Relaxed structures: P63/mmc Cr2AlC(10-10) on C2/m BaBiO3(010)

3 cells of Cr2AlC(10-10) on 2 of BaBiO3(010), with [1-210] along [101]; the film is strained by +2.2% and −1.7% in the plane and +0.5% along its normal. The learned potential PET-MAD placed the film on the substrate, for up to three pairs of terminations. DFT then relaxed up to 6 Å on each side of the interface, with the rest of the substrate held and the rest of the film rigid, and the same atoms of each slab alone.

The interface (30 Al, 32 Ba, 32 Bi, 30 C, 60 Cr and 96 O atoms), relaxed in r2SCAN+rVV10:
280
Lattice="0.0505 8.6554 0 -12.3913 0 0 0 0 51.2" pbc="T T F"
O -11.592 4.289 6.712
O -5.396 4.289 6.712
O -7.648 8.6 6.661
O -1.452 8.6 6.661
Bi -9.72 4.323 7.513
Bi -3.524 4.323 7.513
Ba -6.519 2.233 7.734
Ba -0.323 2.233 7.734
Ba -6.348 6.508 7.697
Ba -0.152 6.508 7.697
O -9.333 2.104 7.848
O -3.138 2.104 7.848
O -9.689 6.595 7.782
O -3.493 6.595 7.782
Bi -9.296 8.654 7.829
Bi -3.101 8.654 7.829
O -11.278 0.15 8.681
O -5.083 0.15 8.681
O -7.515 4.588 9.224
O -1.319 4.588 9.224
O -10.59 4.191 9.472
O -4.394 4.191 9.472
O -8.235 8.526 9.592
O -2.039 8.526 9.592
O -6.532 2.278 10.729
O -0.336 2.278 10.729
Bi -6.261 0.001 10.769
Bi -0.066 0.001 10.769
Ba -9.303 2.202 10.79
Ba -3.107 2.202 10.79
Bi -12.348 4.358 10.751
Bi -6.152 4.358 10.751
O -11.978 6.435 10.832
Ba -9.258 6.36 10.769
O -5.782 6.435 10.832
Ba -3.062 6.36 10.769
O -10.887 3.981 12.249
O -4.691 3.981 12.249
O -7.649 4.675 12.249
O -1.454 4.675 12.249
O -10.773 0.347 12.342
O -4.577 0.347 12.342
O -7.764 8.308 12.342
O -1.568 8.308 12.342
Bi -9.293 0 13.829
Bi -3.098 0 13.829
O -8.829 2.077 13.829
O -2.634 2.077 13.829
Ba -12.338 2.172 13.829
Ba -6.142 2.172 13.829
Bi -9.268 4.328 13.829
Bi -3.073 4.328 13.829
Ba -6.199 6.483 13.829
Ba -0.003 6.483 13.829
O -9.707 6.579 13.829
O -3.512 6.579 13.829
O -10.773 0.347 15.316
O -4.577 0.347 15.316
O -7.764 8.308 15.316
O -1.568 8.308 15.316
O -10.887 3.981 15.408
O -4.691 3.981 15.408
O -7.649 4.675 15.408
O -1.454 4.675 15.408
Bi -6.196 0 16.895
Bi 0 0 16.895
Ba -9.322 2.155 16.895
Ba -3.126 2.155 16.895
O -6.635 2.251 16.895
O -0.439 2.251 16.895
Bi -6.17 4.328 16.895
Bi 0.025 4.328 16.895
O -11.902 6.404 16.895
O -5.706 6.404 16.895
Ba -9.215 6.5 16.895
Ba -3.019 6.5 16.895
O -10.887 3.981 18.383
O -4.691 3.981 18.383
O -7.649 4.675 18.383
O -1.454 4.675 18.383
O -10.773 0.347 18.475
O -4.577 0.347 18.475
O -7.764 8.308 18.475
O -1.568 8.308 18.475
Bi -9.293 0 19.962
Bi -3.098 0 19.962
O -8.829 2.077 19.962
O -2.634 2.077 19.962
Ba -12.338 2.172 19.962
Ba -6.142 2.172 19.962
Bi -9.268 4.328 19.962
Bi -3.073 4.328 19.962
Ba -6.199 6.483 19.962
Ba -0.003 6.483 19.962
O -9.707 6.579 19.962
O -3.512 6.579 19.962
O -10.773 0.347 21.449
O -4.577 0.347 21.449
O -7.764 8.308 21.449
O -1.568 8.308 21.449
O -10.887 3.981 21.541
O -4.691 3.981 21.541
O -7.649 4.675 21.541
O -1.454 4.675 21.541
Bi -6.196 0 23.029
Bi 0 0 23.029
Ba -9.322 2.155 23.029
Ba -3.126 2.155 23.029
O -6.635 2.251 23.029
O -0.439 2.251 23.029
Bi -6.17 4.328 23.029
Bi 0.025 4.328 23.029
O -11.902 6.404 23.029
O -5.706 6.404 23.029
Ba -9.215 6.5 23.029
Ba -3.019 6.5 23.029
O -10.887 3.981 24.516
O -4.691 3.981 24.516
O -7.649 4.675 24.516
O -1.454 4.675 24.516
O -10.773 0.347 24.608
O -4.577 0.347 24.608
O -7.764 8.308 24.608
O -1.568 8.308 24.608
Ba -6.169 2.145 25.998
Ba -6.152 6.487 25.986
Bi -9.33 0.007 26.097
Bi -3.094 0.002 26.12
Bi -9.294 4.342 26.062
Bi -3.062 4.317 26.056
O -8.897 2.141 26.167
Ba -12.309 2.192 26.16
O -2.513 2.177 26.171
O -9.677 6.543 26.266
O -3.567 6.48 26.301
Ba -0.004 6.521 26.286
O -4.777 3.803 27.64
O -10.939 0.268 27.744
O -10.846 4.142 27.849
O -7.856 8.566 27.821
O -4.886 0.543 27.861
O -7.795 4.394 27.902
O -1.555 4.653 27.984
O -1.625 8.369 28.404
O -5.776 6.504 28.596
Ba -2.933 2.11 28.883
Ba -9.272 2.217 28.912
O -0.285 2.195 28.919
O -11.839 6.524 28.985
Ba -9.309 6.512 29.016
Bi -6.104 4.388 29.125
Ba -3.161 6.445 29.055
Bi -6.251 8.548 29.172
Bi -12.357 4.341 29.326
Bi -12.28 0.029 29.423
O -6.691 2.193 29.933
O -9.309 0.345 30.754
O -3.686 3.801 30.757
O -8.038 4.928 31.325
O -4.812 7.833 31.36
Al -6.497 2.084 31.687
Al -6.353 4.965 32.02
Al -6.529 7.845 32.023
Cr -8.804 0.547 32.297
Cr -4.141 3.584 32.316
Cr -4.394 0.545 32.755
Cr -8.544 3.603 32.765
Cr -8.529 6.259 32.783
Cr -4.351 6.531 32.799
C -9.609 2.068 33.256
C -3.312 2.069 33.258
C -9.797 4.942 33.343
C -3.276 4.995 33.318
C -9.596 7.795 33.316
C -3.085 7.856 33.349
Cr -10.551 0.629 34.205
Al -6.486 0.664 34.224
Cr -2.329 0.654 34.237
Cr -10.598 3.484 34.239
Al -6.436 3.471 34.215
Cr -2.37 3.508 34.207
Cr -10.595 6.406 34.252
Al -6.439 6.397 34.321
Cr -2.279 6.387 34.252
Al -0.266 2.067 34.876
Al -0.259 4.923 34.906
Al -0.222 7.872 34.905
Cr -4.394 2.048 35.004
Cr -8.534 2.091 35.005
Cr -8.53 4.952 35.009
Cr -4.389 4.976 35.006
Cr -8.483 7.814 35.003
Cr -4.34 7.838 35.016
C -9.582 0.628 35.798
C -3.337 0.627 35.83
C -9.587 3.512 35.83
C -3.34 3.51 35.799
C -9.572 6.393 35.834
C -3.297 6.398 35.835
Cr -10.617 2.064 36.665
Al -6.462 2.07 36.652
Cr -2.305 2.072 36.665
Al -6.45 4.941 36.66
Cr -2.29 4.941 36.667
Cr -10.611 4.956 36.67
Cr -2.26 7.838 36.669
Cr -10.581 7.85 36.665
Al -6.422 7.852 36.661
Cr -8.524 0.624 37.446
Cr -4.417 0.632 37.446
Al -0.274 0.632 37.412
Cr -8.505 3.506 37.445
Cr -4.398 3.512 37.447
Al -0.256 3.506 37.411
Cr -8.49 6.394 37.446
Cr -4.382 6.399 37.446
Al -0.24 6.397 37.396
C -9.559 2.068 38.276
C -3.363 2.068 38.276
C -9.542 4.953 38.276
C -3.346 4.954 38.276
C -9.525 7.839 38.276
C -3.329 7.839 38.276
Cr -10.606 0.626 39.078
Al -6.469 0.63 39.091
Cr -2.332 0.625 39.076
Cr -10.589 3.512 39.078
Al -6.452 3.515 39.091
Cr -2.316 3.51 39.076
Cr -10.572 6.397 39.078
Al -6.436 6.401 39.091
Cr -2.299 6.396 39.076
Cr -8.474 2.067 39.875
Cr -4.448 2.07 39.873
Al -0.263 2.072 39.852
Cr -8.457 4.952 39.875
Cr -4.431 4.955 39.873
Al -0.246 4.957 39.852
Cr -8.441 7.837 39.875
Cr -4.414 7.84 39.873
Al -0.229 7.842 39.852
C -9.515 0.628 40.695
C -3.425 0.626 40.696
C -9.498 3.514 40.695
C -3.408 3.511 40.696
C -9.482 6.399 40.695
C -3.392 6.396 40.696
Cr -10.559 2.075 41.518
Cr -2.36 2.066 41.512
Cr -10.543 4.96 41.518
Cr -2.343 4.952 41.512
Cr -10.526 7.846 41.518
Cr -2.326 7.837 41.512
Al -6.461 2.073 41.614
Al -6.444 4.958 41.614
Al -6.427 7.843 41.614
Al -0.27 0.632 42.219
Al -0.253 3.517 42.219
Al -0.236 6.402 42.219
Cr -8.547 0.622 42.306
Cr -4.39 0.632 42.31
Cr -8.53 3.507 42.306
Cr -4.373 3.517 42.31
Cr -8.514 6.392 42.306
Cr -4.356 6.402 42.31
C -9.455 2.064 43.259
C -3.46 2.075 43.259
C -9.438 4.949 43.259
C -3.444 4.96 43.259
C -9.421 7.834 43.259
C -3.427 7.845 43.259
Cr -10.648 0.625 43.7
Cr -2.284 0.628 43.7
Cr -10.631 3.51 43.7
Cr -2.267 3.513 43.7
Cr -10.614 6.395 43.7
Cr -2.251 6.399 43.7
Al -0.262 2.071 44.588
Al -0.245 4.956 44.588
Al -0.228 7.842 44.588

The strained slab of P63/mmc Cr2AlC(10-10) alone (30 Al, 30 C and 60 Cr atoms), relaxed in r2SCAN+rVV10:
120
Lattice="0.0505 8.6554 0 -12.3913 0 0 0 0 25.92" pbc="T T F"
Al -6.447 2.067 6.558
Al -6.43 4.952 6.558
Al -6.413 7.837 6.558
Cr -8.436 0.624 7.498
Cr -4.473 0.624 7.499
Cr -8.419 3.51 7.498
Cr -4.457 3.509 7.499
Cr -8.403 6.395 7.498
Cr -4.44 6.394 7.499
C -9.603 2.071 7.954
C -3.289 2.063 7.954
C -3.273 4.948 7.954
C -9.587 4.956 7.953
C -9.57 7.841 7.953
C -3.256 7.833 7.954
Cr -10.552 0.629 8.893
Cr -2.358 0.62 8.894
Cr -10.535 3.515 8.893
Cr -2.341 3.505 8.894
Cr -10.518 6.4 8.893
Cr -2.325 6.39 8.894
Al -6.455 0.625 9.021
Al -6.438 3.51 9.021
Al -6.421 6.395 9.02
Al -0.251 2.067 9.55
Al -0.234 4.952 9.55
Al -0.217 7.838 9.55
Cr -8.522 2.064 9.72
Cr -4.372 2.07 9.72
Cr -8.505 4.949 9.72
Cr -4.355 4.955 9.72
Cr -8.488 7.834 9.72
Cr -4.338 7.841 9.72
C -9.604 0.625 10.516
C -3.306 0.624 10.516
C -9.587 3.51 10.516
C -3.29 3.509 10.516
C -9.571 6.395 10.516
C -3.273 6.394 10.516
Cr -10.621 2.07 11.357
Al -6.447 2.068 11.374
Cr -2.273 2.064 11.357
Cr -2.256 4.949 11.357
Cr -10.604 4.955 11.357
Al -6.43 4.953 11.374
Cr -10.587 7.84 11.357
Al -6.413 7.838 11.374
Cr -2.239 7.834 11.357
Cr -8.515 0.621 12.143
Cr -4.395 0.628 12.143
Al -0.26 0.625 12.103
Cr -8.499 3.506 12.143
Cr -4.378 3.513 12.143
Al -0.243 3.51 12.103
Cr -8.482 6.391 12.143
Cr -4.362 6.398 12.143
Al -0.226 6.395 12.103
C -9.545 2.066 12.968
C -3.349 2.067 12.969
C -9.528 4.952 12.968
C -3.332 4.952 12.969
C -9.511 7.837 12.968
C -3.315 7.837 12.969
Cr -10.592 0.625 13.77
Al -6.455 0.628 13.784
Cr -2.318 0.623 13.768
Cr -10.575 3.51 13.77
Al -6.439 3.514 13.784
Cr -2.302 3.508 13.768
Cr -10.558 6.395 13.77
Al -6.422 6.399 13.784
Cr -2.285 6.394 13.768
Al -0.249 2.07 14.544
Al -0.232 4.955 14.544
Al -0.215 7.84 14.544
Cr -8.46 2.065 14.567
Cr -4.434 2.068 14.566
Cr -8.443 4.95 14.567
Cr -4.417 4.953 14.566
Cr -8.427 7.835 14.567
Cr -4.4 7.838 14.566
C -9.501 0.626 15.388
C -3.411 0.624 15.389
C -9.485 3.512 15.388
C -3.394 3.509 15.389
C -9.468 6.397 15.388
C -3.378 6.394 15.389
Cr -10.546 2.074 16.21
Cr -2.346 2.064 16.205
Cr -2.329 4.95 16.205
Cr -10.529 4.959 16.21
Cr -10.512 7.844 16.21
Cr -2.313 7.835 16.205
Al -6.447 2.071 16.307
Al -6.43 4.956 16.307
Al -6.414 7.841 16.307
Al -0.256 0.63 16.912
Al -0.239 3.515 16.912
Al -0.222 6.4 16.912
Cr -8.533 0.62 16.999
Cr -4.376 0.63 17.003
Cr -8.517 3.505 16.999
Cr -4.359 3.515 17.003
Cr -8.5 6.39 16.999
Cr -4.342 6.4 17.003
C -9.441 2.062 17.951
C -3.446 2.073 17.951
C -9.424 4.947 17.951
C -3.43 4.958 17.951
C -9.407 7.832 17.951
C -3.413 7.843 17.951
Cr -10.634 0.623 18.393
Cr -2.27 0.626 18.392
Cr -10.617 3.508 18.393
Cr -2.254 3.511 18.392
Cr -10.6 6.393 18.393
Cr -2.237 6.397 18.392
Al -0.248 2.069 19.281
Al -0.231 4.955 19.281
Al -0.214 7.84 19.281

The interface (30 Al, 32 Ba, 32 Bi, 30 C, 60 Cr and 96 O atoms), relaxed in r2SCAN+rVV10:
280
Lattice="0.0505 8.6554 0 -12.3913 0 0 0 0 51.2" pbc="T T F"
O -10.957 4.199 6.587
O -4.761 4.199 6.587
O -7.599 4.461 6.588
O -1.403 4.461 6.588
Bi -9.278 4.327 7.672
Bi -3.083 4.327 7.672
Bi -9.249 8.652 7.705
Bi -3.053 8.652 7.705
Ba -6.231 2.465 7.767
Ba -0.035 2.465 7.767
Ba -12.32 6.196 7.772
Ba -6.125 6.196 7.772
O -8.943 2.245 8.055
O -2.747 2.245 8.055
O -9.607 6.408 8.057
O -3.412 6.408 8.057
O -10.836 0.267 9.068
O -4.64 0.267 9.068
O -7.713 8.381 9.071
O -1.517 8.381 9.071
O -10.831 4.05 9.384
O -4.635 4.05 9.384
O -7.698 4.601 9.384
O -1.502 4.601 9.384
Bi -6.199 0.001 10.752
Bi -0.003 0.001 10.752
Ba -9.316 2.186 10.766
Ba -3.121 2.186 10.766
O -6.571 2.261 10.8
O -0.375 2.261 10.8
Bi -6.17 4.329 10.833
Bi 0.025 4.329 10.833
O -11.965 6.398 10.799
O -5.77 6.398 10.799
Ba -9.225 6.464 10.764
Ba -3.029 6.464 10.764
O -10.887 3.981 12.282
O -4.691 3.981 12.282
O -7.649 4.675 12.282
O -1.454 4.675 12.282
O -10.773 0.347 12.375
O -4.577 0.347 12.375
O -7.764 8.308 12.375
O -1.568 8.308 12.375
Bi -9.293 0 13.862
Bi -3.098 0 13.862
O -8.829 2.077 13.862
O -2.634 2.077 13.862
Ba -12.338 2.172 13.862
Ba -6.142 2.172 13.862
Bi -9.268 4.328 13.862
Bi -3.073 4.328 13.862
Ba -6.199 6.483 13.862
Ba -0.003 6.483 13.862
O -9.707 6.579 13.862
O -3.512 6.579 13.862
O -10.773 0.347 15.349
O -4.577 0.347 15.349
O -7.764 8.308 15.349
O -1.568 8.308 15.349
O -10.887 3.981 15.441
O -4.691 3.981 15.441
O -7.649 4.675 15.441
O -1.454 4.675 15.441
Bi -6.196 0 16.928
Bi 0 0 16.928
Ba -9.322 2.155 16.928
Ba -3.126 2.155 16.928
O -6.635 2.251 16.928
O -0.439 2.251 16.928
Bi -6.17 4.328 16.928
Bi 0.025 4.328 16.928
O -11.902 6.404 16.928
O -5.706 6.404 16.928
Ba -9.215 6.5 16.928
Ba -3.019 6.5 16.928
O -10.887 3.981 18.415
O -4.691 3.981 18.415
O -7.649 4.675 18.415
O -1.454 4.675 18.415
O -10.773 0.347 18.508
O -4.577 0.347 18.508
O -7.764 8.308 18.508
O -1.568 8.308 18.508
Bi -9.293 0 19.995
Bi -3.098 0 19.995
O -8.829 2.077 19.995
O -2.634 2.077 19.995
Ba -12.338 2.172 19.995
Ba -6.142 2.172 19.995
Bi -9.268 4.328 19.995
Bi -3.073 4.328 19.995
Ba -6.199 6.483 19.995
Ba -0.003 6.483 19.995
O -9.707 6.579 19.995
O -3.512 6.579 19.995
O -10.773 0.347 21.482
O -4.577 0.347 21.482
O -7.764 8.308 21.482
O -1.568 8.308 21.482
O -10.887 3.981 21.574
O -4.691 3.981 21.574
O -7.649 4.675 21.574
O -1.454 4.675 21.574
Bi -6.196 0 23.061
Bi 0 0 23.061
Ba -9.322 2.155 23.061
Ba -3.126 2.155 23.061
O -6.635 2.251 23.061
O -0.439 2.251 23.061
Bi -6.17 4.328 23.061
Bi 0.025 4.328 23.061
O -11.902 6.404 23.061
O -5.706 6.404 23.061
Ba -9.215 6.5 23.061
Ba -3.019 6.5 23.061
O -10.887 3.981 24.548
O -4.691 3.981 24.548
O -7.649 4.675 24.548
O -1.454 4.675 24.548
O -10.773 0.347 24.641
O -4.577 0.347 24.641
O -7.764 8.308 24.641
O -1.568 8.308 24.641
Ba -12.369 2.091 26.049
Ba -12.326 6.498 26.013
Bi -9.268 0.03 26.133
Bi -9.271 4.309 26.093
Bi -3.107 4.345 26.105
Bi -3.061 8.647 26.143
Ba -6.114 2.128 26.245
O -8.71 2.182 26.151
Ba -6.236 6.509 26.24
O -2.623 2.17 26.34
O -9.634 6.5 26.267
O -3.597 6.495 26.28
O -11.017 3.704 27.673
O -10.943 0.43 27.928
O -4.678 4.13 27.912
O -1.441 8.3 27.862
O -1.622 4.568 28.02
O -7.617 8.496 27.98
O -4.603 0.233 28.07
O -7.854 4.548 28.126
O -11.669 6.376 28.593
Ba -9.158 2.149 28.961
O -6.512 2.188 28.992
Ba -3.089 2.186 28.984
O -5.882 6.498 28.999
Ba -9.103 6.646 29.023
Ba -3.273 6.574 28.987
Bi -12.282 4.432 29.139
Bi -12.316 8.408 29.221
Bi -6.177 4.334 29.396
Bi -6.18 0.059 29.458
O -0.567 1.934 29.74
O -8.909 0.146 30.824
O -2.906 0.189 30.862
Al -0.214 2.05 31.446
O -10.8 1.986 31.453
Al -12.298 7.359 31.921
Al -0.038 4.742 32.104
Cr -9.685 0.401 32.235
Cr -2.422 0.318 32.406
O -0.409 0.432 32.35
Cr -10.292 3.14 32.83
Cr -2.012 3.266 32.925
Cr -10.333 6.126 32.93
Cr -2.019 6.129 32.932
C -3.204 1.808 33.381
C -9.182 4.651 33.365
C -3.19 4.69 33.379
C -9.135 7.566 33.368
C -3.207 7.564 33.404
C -9.069 1.777 33.462
Al -0.018 0.427 34.23
Cr -8.262 0.317 34.343
Cr -4.121 0.372 34.343
Cr -4.128 3.241 34.326
Cr -8.246 3.255 34.345
Cr -8.238 6.097 34.321
Cr -4.12 6.123 34.339
Al -12.348 3.217 34.367
Al 0.017 6.16 34.437
Al -6.187 1.79 34.999
Al -6.178 4.676 34.996
Al -6.156 7.556 35.003
Cr -10.298 1.827 35.115
Cr -2.082 1.834 35.119
Cr -10.309 4.695 35.122
Cr -2.053 4.684 35.139
Cr -10.28 7.549 35.072
Cr -2.051 7.548 35.108
C -9.293 0.359 35.907
C -3.128 0.366 35.913
C -9.244 3.259 35.937
C -3.139 3.254 35.933
C -9.237 6.126 35.921
C -3.115 6.125 35.936
Al 0.002 1.806 36.746
Al 0.031 7.597 36.742
Cr -8.229 1.799 36.771
Cr -4.166 1.804 36.769
Cr -8.206 4.698 36.775
Cr -4.158 4.692 36.775
Al 0.016 4.674 36.774
Cr -8.206 7.57 36.761
Cr -4.129 7.581 36.769
Cr -10.35 0.366 37.543
Al -6.208 0.358 37.512
Cr -10.322 3.248 37.548
Al -6.191 3.243 37.512
Cr -2.052 3.241 37.548
Cr -10.312 6.136 37.547
Al -6.174 6.142 37.511
Cr -2.031 6.127 37.55
Cr -2.063 0.359 37.553
C -9.295 1.803 38.378
C -3.1 1.802 38.378
C -9.278 4.688 38.378
C -3.083 4.688 38.378
C -9.262 7.573 38.378
C -3.066 7.573 38.378
Cr -8.265 0.359 39.178
Cr -4.147 0.361 39.18
Al -0.011 0.364 39.194
Cr -8.248 3.244 39.178
Cr -4.13 3.246 39.18
Al 0.006 3.25 39.194
Cr -8.231 6.13 39.178
Cr -4.114 6.131 39.18
Al 0.023 6.135 39.194
Cr -10.381 1.804 39.976
Al -6.195 1.806 39.954
Cr -2.015 1.801 39.977
Cr -10.364 4.689 39.976
Al -6.178 4.691 39.954
Cr -1.999 4.686 39.977
Cr -10.347 7.574 39.976
Al -6.162 7.576 39.954
Cr -1.982 7.571 39.977
C -9.358 0.36 40.798
C -3.057 0.362 40.798
C -9.341 3.245 40.798
C -3.04 3.248 40.798
C -9.324 6.13 40.798
C -3.023 6.133 40.798
Cr -8.293 1.8 41.614
Cr -4.101 1.81 41.62
Cr -8.276 4.686 41.614
Cr -4.084 4.695 41.62
Cr -8.259 7.571 41.614
Cr -4.067 7.58 41.62
Al -0.002 1.807 41.716
Al 0.014 4.692 41.716
Al 0.031 7.577 41.716
Al -6.202 0.366 42.322
Al -6.185 3.251 42.322
Al -6.168 6.136 42.322
Cr -10.322 0.366 42.412
Cr -2.088 0.356 42.409
Cr -2.072 3.241 42.409
Cr -10.305 3.251 42.412
Cr -10.289 6.136 42.412
Cr -2.055 6.126 42.409
C -9.393 1.809 43.361
C -2.996 1.798 43.361
C -9.376 4.694 43.361
C -2.979 4.683 43.361
C -9.359 7.579 43.361
C -2.962 7.569 43.361
Cr -8.217 0.362 43.802
Cr -4.189 0.359 43.802
Cr -8.2 3.248 43.802
Cr -4.172 3.244 43.802
Cr -8.183 6.133 43.802
Cr -4.155 6.129 43.802
Al -6.194 1.805 44.691
Al -6.178 4.691 44.691
Al -6.161 7.576 44.691
